Relaxed point defects in Zr3Ir3SiB2 (P-62m)

Each is one defect in a periodic cell, named by the atoms that it adds and removes. Nearby atoms may have rearranged, and its site needn't be the most stable one. Unless it was free, the lattice is the bulk crystal's, which may come from another functional.

One interstitial H atom (B4HIr6Si2Zr6), relaxed in r2SCAN with the lattice free:
19
Lattice="3.1788 5.5058 0 3.1788 -5.5058 0 0 0 -7.4578" pbc="T T T"
B 3.149 1.844 -5.663
Ir 3.946 -4.096 -5.644
B 3.149 -1.827 -5.599
Ir 4.716 -0.001 -5.644
Ir 3.963 4.124 -5.644
H 3.149 1.844 -4.327
Si 6.328 0.009 -3.783
Zr 1.816 -3.107 -3.729
Zr 4.924 -2.341 -3.729
Zr 2.706 -0.032 -3.729
Ir 3.955 -4.104 -1.913
B 3.149 -1.827 -1.886
Ir 4.718 0.01 -1.913
Ir 3.953 4.12 -1.913
B 3.149 1.844 -1.829
Zr 4.943 -2.377 -0.024
Zr 2.728 0.003 -0.024
Si 6.328 0.009 -0.047
Zr 4.954 2.401 -0.024
